Relaxed point defects in Zr5NbC5 (C2/m)

Each is one defect in a periodic cell, named by the atoms that it adds and removes. Nearby atoms may have rearranged, and its site needn't be the most stable one. Unless it was free, the lattice is the bulk crystal's, which may come from another functional.

One interstitial Be atom (BeC30Nb6Zr30), relaxed in r2SCAN with the lattice free:
67
Lattice="-3.118 -7.0128 -6.2807 6.236 0 12.5614 -10.4383 0 -0.0069" pbc="T T T"
C -5.206 -6.993 -5.206
C -2.095 -6.994 -4.163
C -7.32 -4.683 -4.181
Zr -2.071 -4.678 -4.113
Nb -9.389 -4.693 -3.159
Nb -4.179 -7.008 -3.143
C -4.174 -4.681 -3.14
Zr -6.281 -4.679 -2.175
C -11.473 -4.708 -2.138
C -8.362 -4.709 -1.096
Zr -3.032 -4.685 -1.086
Zr -8.26 -2.344 -1.082
C -3.198 -2.344 -1.093
Zr -0.006 -4.736 -0.007
Zr -5.225 -2.344 -0.01
Be -0.006 -2.344 -0.007
Zr -7.419 -4.685 1.065
C -2.088 -4.709 1.075
C -7.253 -2.344 1.072
Zr -2.191 -2.344 1.062
Zr -7.419 -0.004 1.065
C 1.023 -4.708 2.118
C -4.209 -2.344 2.113
Zr -4.17 -4.679 2.155
Zr 1.039 -2.344 2.155
Zr -4.17 -0.01 2.155
Nb -6.271 -7.008 3.122
C -6.277 -4.681 3.12
Nb -1.061 -4.693 3.138
Nb -6.288 -2.344 3.117
C -6.277 -0.008 3.12
C -1.064 -2.344 3.159
C -8.355 -6.994 4.142
Zr -8.38 -4.678 4.092
Zr -3.161 -2.344 4.097
Zr -8.38 -0.011 4.092
C -3.131 -4.683 4.161
C -8.345 -2.344 4.176
C -3.131 -0.005 4.161
C -5.244 -6.993 5.185
Zr -5.129 -4.677 5.185
C -0.047 -4.682 5.201
C -5.263 -2.344 5.2
Zr 0.083 -2.344 5.191
Zr -5.129 -0.012 5.185
C -0.047 -0.007 5.201
Zr 3.112 -6.966 6.274
Zr -2.107 -4.673 6.27
Zr 3.112 -2.344 6.274
Zr -2.107 -0.016 6.27
C -4.168 -4.682 7.34
Zr -4.297 -2.344 7.35
C 1.048 -2.344 7.341
C -4.168 -0.007 7.34
Zr 0.915 -4.677 7.356
Zr 0.915 -0.012 7.356
Zr -1.054 -2.344 8.444
C 4.13 -2.344 8.364
C -1.084 -0.005 8.38
Zr 4.165 -0.011 8.449
C -3.151 -2.344 9.381
Nb 2.074 -2.344 9.424
C 2.062 -0.008 9.421
Zr -5.254 -2.344 10.386
C -0.006 -2.344 10.428
Zr -0.045 -0.01 10.386
Zr 3.204 -0.004 11.475
